Computed properties of SrPb2O2F2 (C2/m)

SrPb2O2F2 was derived from SrPb2O2Cl2 (C2/m; itself a constructed crystal) by replacing Cl by F.

r2SCAN+rVV10: meta-GGA DFT (our DFT code), gave the structure
HSE06: hybrid DFT (our DFT code), at the r2SCAN+rVV10 geometry
rVV10: plane-wave DFT (our DFT code), relaxed for itself

Computing times, on virtual CPUs of a shared AMD EPYC server
Method | k-points | One run
r2SCAN+rVV10 (our DFT code) | 7×7×7 | 78 s on 1 CPU
rVV10 (our DFT code) | 7×7×7 | 40 s on 1 CPU
r2SCAN (our DFT code) | 7×7×7 | 40 s on 1 CPU
mTASK (VASP) | 7×7×7 | not given
HSE06 (our DFT code) | 4×4×4 | 47 s on 1 CPU
CAM-B3LYP (our DFT code) | 4×4×4 | 67 s on 1 CPU
One run is the wall time to compute the 7-atom cell from scratch, at fixed geometry with those k-points, plus any analysis of its bands, orbitals and charges, which differs between methods.

The cell's proportions changed by 31% as it relaxed. Spin-orbit coupling is left out of the properties listed below, though the crystal holds Pb.

data_SrPb2O2F2
_symmetry_space_group_name_H-M 'C2/m'
_symmetry_Int_Tables_number 12
_cell_length_a 13.021
_cell_length_b 3.637
_cell_length_c 6.273
_cell_angle_alpha 90
_cell_angle_beta 116.63
_cell_angle_gamma 90
loop_
_atom_site_label
_atom_site_fract_x
_atom_site_fract_y
_atom_site_fract_z
O1 0.2058 0 0.2987
F1 0.5082 0 0.2584
Sr1 0 0 0
Pb1 0.1738 0 0.6247

Sr has 4 F at 2.41 and 2 O at 2.49 Å; Pb has 3 O at 2.26 to 2.31 Å.

Property | r2SCAN+rVV10 | HSE06 | rVV10
Band gap (eV) | 2.71 | 3.39 | 2.01
Formation energy (eV/atom) | −2.406 | n/a | −2.336
Volume per atom (Å³) | 18.97 | n/a | 19.84
Bulk modulus (GPa) | n/a | n/a | 33
Harmonic-mean electron mass (m_e) | 0.816 | n/a | 0.784
Harmonic-mean hole mass (m_e) | n/a | n/a | 1.80

In r2SCAN+rVV10 the gap is nearly direct; the valence edge is mainly O p and Pb s; the conduction edge is mainly Pb p. CAM-B3LYP typically makes a semiconductor's gap 2.5 eV too wide. The hybrid CAM-B3LYP in our DFT code disagrees on the band gap, giving 6.19 eV.

At 0 K, r2SCAN+rVV10 finds no imaginary vibration at the zone centre.